Relaxed crystal structures

WFe2 (P63/mmc), no spin, relaxed in r2SCAN:
{"group": "P6_3/mmc", "cell": {"a": 4.648, "c": 7.549}, "sites": [["W", "4f", "1/3", "2/3", 0.0688], ["Fe", "2a", 0, 0, 0], ["Fe", "6h", 0.8279, 0.6558, 0.25]]}

TaRe2 (P63/mmc), relaxed in r2SCAN:
{"group": "P6_3/mmc", "cell": {"a": 5.177, "c": 8.4}, "sites": [["Ta", "4f", "1/3", "2/3", 0.0622], ["Re", "2a", 0, 0, 0], ["Re", "6h", 0.8278, 0.6556, 0.25]]}

W2Re3Be (P63/mmc), relaxed in r2SCAN:
{"group": "P6_3/mmc", "cell": {"a": 5.083, "c": 7.714}, "sites": [["W", "4f", "1/3", "2/3", 0.0593], ["Be", "2a", 0, 0, 0], ["Re", "6h", 0.833, 0.666, 0.25]]}

WRe2 (P63/mmc), no spin, relaxed in r2SCAN:
{"group": "P6_3/mmc", "cell": {"a": 5.097, "c": 8.32}, "sites": [["W", "4f", "1/3", "2/3", 0.0669], ["Re", "2a", 0, 0, 0], ["Re", "6h", 0.8278, 0.6556, 0.25]]}

Re2Ni3Si (P63/mmc), relaxed in r2SCAN:
{"group": "P6_3/mmc", "cell": {"a": 4.686, "c": 7.3}, "sites": [["Re", "4f", "1/3", "2/3", 0.067], ["Si", "2a", 0, 0, 0], ["Ni", "6h", 0.8303, 0.6606, 0.25]]}

Re2Fe3Si (P63/mmc), relaxed in r2SCAN:
{"group": "P6_3/mmc", "cell": {"a": 4.696, "c": 7.664}, "sites": [["Re", "4f", "1/3", "2/3", 0.0641], ["Si", "2a", 0, 0, 0], ["Fe", "6h", 0.8305, 0.661, 0.25]]}

ReNi2 (P63/mmc), relaxed in r2SCAN:
{"group": "P6_3/mmc", "cell": {"a": 4.619, "c": 7.505}, "sites": [["Re", "4f", "1/3", "2/3", 0.0642], ["Ni", "2a", 0, 0, 0], ["Ni", "6h", 0.831, 0.662, 0.25]]}
